Relaxed structures from a DFT study of CH3O adsorbed on Ir(211)

They can include metastable forms and reference structures, such as a clean host or a free molecule. Learned potentials proposed many of the starting structures, and made any amorphous part.

A slab (CH3Ir72O), relaxed in rev-vdW-DF2 with the first 36 atoms held:
77
Lattice="10.5678 0 0 -2.1136 10.3543 0 0 0 25" pbc="T T F"
Ir 9.511 0.863 6
Ir 7.397 2.589 6
Ir 5.284 4.314 6
Ir 3.17 6.04 6
Ir 1.057 7.766 6
Ir -1.057 9.492 6
Ir 3.523 0 6.788
Ir 1.409 1.726 6.788
Ir -0.705 3.451 6.788
Ir 7.75 5.177 6.788
Ir 5.636 6.903 6.788
Ir 3.523 8.629 6.788
Ir 5.988 0.863 7.575
Ir 3.875 2.589 7.575
Ir 1.761 4.314 7.575
Ir -0.352 6.04 7.575
Ir 8.102 7.766 7.575
Ir 5.988 9.492 7.575
Ir 0 0 8.363
Ir 8.454 1.726 8.363
Ir 6.341 3.451 8.363
Ir 4.227 5.177 8.363
Ir 2.114 6.903 8.363
Ir 0 8.629 8.363
Ir 2.466 0.863 9.151
Ir 0.352 2.589 9.151
Ir 8.806 4.314 9.151
Ir 6.693 6.04 9.151
Ir 4.579 7.766 9.151
Ir 2.466 9.492 9.151
Ir 7.045 0 9.938
Ir 4.932 1.726 9.938
Ir 2.818 3.451 9.938
Ir 0.705 5.177 9.938
Ir -1.409 6.903 9.938
Ir 7.045 8.629 9.938
Ir 9.496 0.844 10.719
Ir 7.38 2.569 10.718
Ir 5.273 4.29 10.717
Ir 3.157 6.024 10.717
Ir 1.035 7.75 10.717
Ir -1.072 9.471 10.718
Ir 1.389 1.699 11.455
Ir 9.842 3.427 11.455
Ir 7.733 5.152 11.454
Ir 5.615 6.875 11.458
Ir 3.5 8.602 11.458
Ir 1.388 10.333 11.454
Ir 1.764 4.318 12.244
Ir 5.989 0.875 12.257
Ir 3.861 2.613 12.285
Ir -0.325 6.031 12.285
Ir 8.114 7.769 12.257
Ir 5.995 9.499 12.258
Ir 6.348 3.456 13.149
Ir 4.23 5.178 13.134
Ir 2.114 6.905 13.133
Ir 0.003 8.637 13.149
Ir 8.451 1.727 13.151
Ir -2.112 10.351 13.151
Ir 2.453 0.855 13.775
Ir 0.321 2.55 13.767
Ir 8.802 4.3 13.775
Ir 6.68 6.03 13.777
Ir 4.576 7.762 13.779
Ir 2.459 9.477 13.777
Ir 4.873 1.646 14.502
Ir 2.794 3.375 14.543
Ir 0.634 5.138 14.542
Ir 9.092 6.83 14.502
Ir 6.997 8.552 14.502
Ir 4.866 10.292 14.502
O 1.915 4.502 16.064
H 3.244 6.127 16.227
C 2.674 5.432 16.864
H 3.364 4.85 17.493
H 1.967 5.992 17.492

A slab (CH3Ir72O), relaxed in rev-vdW-DF2 with the first 36 atoms held:
77
Lattice="10.5678 0 0 -2.1136 10.3543 0 0 0 25" pbc="T T F"
Ir 9.511 0.863 6
Ir 7.397 2.589 6
Ir 5.284 4.314 6
Ir 3.17 6.04 6
Ir 1.057 7.766 6
Ir -1.057 9.492 6
Ir 3.523 0 6.788
Ir 1.409 1.726 6.788
Ir -0.705 3.451 6.788
Ir 7.75 5.177 6.788
Ir 5.636 6.903 6.788
Ir 3.523 8.629 6.788
Ir 5.988 0.863 7.575
Ir 3.875 2.589 7.575
Ir 1.761 4.314 7.575
Ir -0.352 6.04 7.575
Ir 8.102 7.766 7.575
Ir 5.988 9.492 7.575
Ir 0 0 8.363
Ir 8.454 1.726 8.363
Ir 6.341 3.451 8.363
Ir 4.227 5.177 8.363
Ir 2.114 6.903 8.363
Ir 0 8.629 8.363
Ir 2.466 0.863 9.151
Ir 0.352 2.589 9.151
Ir 8.806 4.314 9.151
Ir 6.693 6.04 9.151
Ir 4.579 7.766 9.151
Ir 2.466 9.492 9.151
Ir 7.045 0 9.938
Ir 4.932 1.726 9.938
Ir 2.818 3.451 9.938
Ir 0.705 5.177 9.938
Ir -1.409 6.903 9.938
Ir 7.045 8.629 9.938
Ir 9.492 0.844 10.719
Ir 7.386 2.564 10.718
Ir 5.271 4.299 10.716
Ir 3.149 6.024 10.718
Ir 1.042 7.744 10.719
Ir -1.072 9.473 10.719
Ir 1.388 1.701 11.453
Ir 9.847 3.427 11.454
Ir 7.729 5.15 11.459
Ir 5.614 6.877 11.459
Ir 3.502 8.608 11.454
Ir 1.389 10.329 11.453
Ir 3.88 2.595 12.25
Ir 5.973 0.888 12.286
Ir 1.789 4.304 12.286
Ir -0.339 6.042 12.257
Ir 8.108 7.774 12.258
Ir 5.988 9.505 12.257
Ir 8.463 1.732 13.15
Ir 6.342 3.452 13.131
Ir 4.228 5.179 13.131
Ir 2.118 6.913 13.15
Ir 10.564 0.001 13.154
Ir 0.001 8.625 13.154
Ir 2.433 0.822 13.763
Ir 0.345 2.575 13.773
Ir 8.793 4.308 13.778
Ir 6.69 6.037 13.781
Ir 4.575 7.751 13.778
Ir 2.454 9.482 13.773
Ir 0.641 5.102 14.502
Ir 9.111 6.827 14.501
Ir 6.981 8.567 14.501
Ir 4.871 10.278 14.502
Ir 4.902 1.643 14.553
Ir 2.743 3.406 14.553
O 3.964 2.698 16.089
H 2.743 1.205 16.927
C 3.413 2.022 17.235
H 4.248 1.618 17.825
H 2.855 2.76 17.829

A slab (CH3Ir72O), relaxed in rev-vdW-DF2 with the first 36 atoms held:
77
Lattice="10.5678 0 0 -2.1136 10.3543 0 0 0 25" pbc="T T F"
Ir 9.511 0.863 6
Ir 7.397 2.589 6
Ir 5.284 4.314 6
Ir 3.17 6.04 6
Ir 1.057 7.766 6
Ir -1.057 9.492 6
Ir 3.523 0 6.788
Ir 1.409 1.726 6.788
Ir -0.705 3.451 6.788
Ir 7.75 5.177 6.788
Ir 5.636 6.903 6.788
Ir 3.523 8.629 6.788
Ir 5.988 0.863 7.575
Ir 3.875 2.589 7.575
Ir 1.761 4.314 7.575
Ir -0.352 6.04 7.575
Ir 8.102 7.766 7.575
Ir 5.988 9.492 7.575
Ir 0 0 8.363
Ir 8.454 1.726 8.363
Ir 6.341 3.451 8.363
Ir 4.227 5.177 8.363
Ir 2.114 6.903 8.363
Ir 0 8.629 8.363
Ir 2.466 0.863 9.151
Ir 0.352 2.589 9.151
Ir 8.806 4.314 9.151
Ir 6.693 6.04 9.151
Ir 4.579 7.766 9.151
Ir 2.466 9.492 9.151
Ir 7.045 0 9.938
Ir 4.932 1.726 9.938
Ir 2.818 3.451 9.938
Ir 0.705 5.177 9.938
Ir -1.409 6.903 9.938
Ir 7.045 8.629 9.938
Ir 9.489 0.847 10.717
Ir 7.382 2.568 10.718
Ir 5.269 4.296 10.719
Ir 3.153 6.021 10.719
Ir 1.046 7.741 10.717
Ir -1.07 9.475 10.717
Ir 1.386 1.699 11.458
Ir 9.843 3.43 11.454
Ir 7.73 5.151 11.455
Ir 5.614 6.878 11.455
Ir 3.506 8.604 11.454
Ir 1.388 10.326 11.458
Ir 8.105 7.769 12.244
Ir 6 0.866 12.257
Ir 3.881 2.596 12.258
Ir 1.762 4.326 12.257
Ir -0.366 6.065 12.285
Ir 6.015 9.483 12.285
Ir 0 0.003 13.133
Ir 8.457 1.734 13.15
Ir 2.121 6.908 13.149
Ir 0.002 8.629 13.134
Ir 6.342 3.448 13.151
Ir 4.223 5.178 13.151
Ir 2.463 0.859 13.779
Ir 0.345 2.574 13.777
Ir 8.793 4.306 13.775
Ir 6.662 6.002 13.767
Ir 4.574 7.751 13.775
Ir 2.453 9.482 13.776
Ir 4.883 1.648 14.502
Ir 2.752 3.389 14.502
Ir 0.646 5.097 14.502
Ir 9.134 6.826 14.542
Ir 6.975 8.589 14.543
Ir 4.865 10.281 14.502
O 8.254 7.949 16.066
H -1.007 9.592 16.234
C -1.556 8.878 16.868
H -0.848 8.298 17.478
H 8.305 9.415 17.516

A slab (CH3Ir72O), relaxed in rev-vdW-DF2 with the first 36 atoms held:
77
Lattice="10.5678 0 0 -2.1136 10.3543 0 0 0 25" pbc="T T F"
Ir 9.511 0.863 6
Ir 7.397 2.589 6
Ir 5.284 4.314 6
Ir 3.17 6.04 6
Ir 1.057 7.766 6
Ir -1.057 9.492 6
Ir 3.523 0 6.788
Ir 1.409 1.726 6.788
Ir -0.705 3.451 6.788
Ir 7.75 5.177 6.788
Ir 5.636 6.903 6.788
Ir 3.523 8.629 6.788
Ir 5.988 0.863 7.575
Ir 3.875 2.589 7.575
Ir 1.761 4.314 7.575
Ir -0.352 6.04 7.575
Ir 8.102 7.766 7.575
Ir 5.988 9.492 7.575
Ir 0 0 8.363
Ir 8.454 1.726 8.363
Ir 6.341 3.451 8.363
Ir 4.227 5.177 8.363
Ir 2.114 6.903 8.363
Ir 0 8.629 8.363
Ir 2.466 0.863 9.151
Ir 0.352 2.589 9.151
Ir 8.806 4.314 9.151
Ir 6.693 6.04 9.151
Ir 4.579 7.766 9.151
Ir 2.466 9.492 9.151
Ir 7.045 0 9.938
Ir 4.932 1.726 9.938
Ir 2.818 3.451 9.938
Ir 0.705 5.177 9.938
Ir -1.409 6.903 9.938
Ir 7.045 8.629 9.938
Ir 9.497 0.845 10.719
Ir 7.382 2.57 10.72
Ir 5.27 4.293 10.718
Ir 3.158 6.017 10.717
Ir 1.034 7.747 10.719
Ir -1.072 9.473 10.717
Ir 1.391 1.701 11.453
Ir 9.844 3.425 11.454
Ir 7.733 5.152 11.454
Ir 5.619 6.879 11.454
Ir 3.495 8.595 11.46
Ir 1.39 10.331 11.451
Ir 5.994 0.872 12.257
Ir 3.86 2.608 12.277
Ir 1.756 4.325 12.267
Ir -0.329 6.037 12.284
Ir 8.113 7.766 12.253
Ir 5.992 9.501 12.251
Ir 8.456 1.729 13.148
Ir 6.347 3.454 13.145
Ir 4.231 5.188 13.137
Ir 2.109 6.898 13.123
Ir 0.003 8.629 13.149
Ir 0.002 0.006 13.154
Ir 2.457 0.828 13.771
Ir 0.343 2.57 13.768
Ir 8.805 4.316 13.779
Ir 6.673 6.026 13.774
Ir 4.577 7.756 13.774
Ir 2.458 9.48 13.776
Ir 4.882 1.64 14.499
Ir 2.82 3.367 14.522
Ir 9.071 6.859 14.5
Ir 6.99 8.558 14.496
Ir 4.873 10.279 14.5
Ir 0.65 5.102 14.574
H 3.018 4.254 16.214
O 1.15 5.272 16.45
C 2.086 4.375 16.935
H 1.665 3.378 17.147
H 2.583 4.783 17.833

A slab (CH3Ir72O), relaxed in rev-vdW-DF2 with the first 36 atoms held:
77
Lattice="10.5678 0 0 -2.1136 10.3543 0 0 0 25" pbc="T T F"
Ir 9.511 0.863 6
Ir 7.397 2.589 6
Ir 5.284 4.314 6
Ir 3.17 6.04 6
Ir 1.057 7.766 6
Ir -1.057 9.492 6
Ir 3.523 0 6.788
Ir 1.409 1.726 6.788
Ir -0.705 3.451 6.788
Ir 7.75 5.177 6.788
Ir 5.636 6.903 6.788
Ir 3.523 8.629 6.788
Ir 5.988 0.863 7.575
Ir 3.875 2.589 7.575
Ir 1.761 4.314 7.575
Ir -0.352 6.04 7.575
Ir 8.102 7.766 7.575
Ir 5.988 9.492 7.575
Ir 0 0 8.363
Ir 8.454 1.726 8.363
Ir 6.341 3.451 8.363
Ir 4.227 5.177 8.363
Ir 2.114 6.903 8.363
Ir 0 8.629 8.363
Ir 2.466 0.863 9.151
Ir 0.352 2.589 9.151
Ir 8.806 4.314 9.151
Ir 6.693 6.04 9.151
Ir 4.579 7.766 9.151
Ir 2.466 9.492 9.151
Ir 7.045 0 9.938
Ir 4.932 1.726 9.938
Ir 2.818 3.451 9.938
Ir 0.705 5.177 9.938
Ir -1.409 6.903 9.938
Ir 7.045 8.629 9.938
Ir 9.496 0.846 10.719
Ir 7.382 2.57 10.717
Ir 5.27 4.289 10.719
Ir 3.15 6.023 10.717
Ir 1.037 7.749 10.717
Ir -1.071 9.472 10.72
Ir 1.386 1.701 11.456
Ir 9.844 3.429 11.454
Ir 7.732 5.153 11.453
Ir 5.61 6.87 11.459
Ir 3.503 8.607 11.454
Ir 1.388 10.333 11.455
Ir 5.986 0.875 12.253
Ir 3.868 2.609 12.28
Ir 1.773 4.316 12.265
Ir -0.333 6.031 12.276
Ir 8.112 7.771 12.258
Ir 5.999 9.497 12.252
Ir 0.003 0.002 13.147
Ir 4.222 5.172 13.126
Ir 2.124 6.913 13.134
Ir 0.002 8.633 13.146
Ir 8.46 1.729 13.152
Ir 6.342 3.454 13.151
Ir 2.466 0.862 13.778
Ir 0.34 2.573 13.772
Ir 8.775 4.298 13.769
Ir 6.679 6.03 13.776
Ir 4.572 7.761 13.775
Ir 2.455 9.471 13.774
Ir 4.904 1.632 14.5
Ir 0.621 5.154 14.524
Ir 9.083 6.836 14.499
Ir 6.984 8.556 14.501
Ir 4.873 10.285 14.496
Ir 2.759 3.388 14.566
O 2.839 3.954 16.432
H 0.903 4.871 16.402
H 2.403 5.99 16.462
C 2.018 5.008 16.787
H 1.842 5.012 17.879
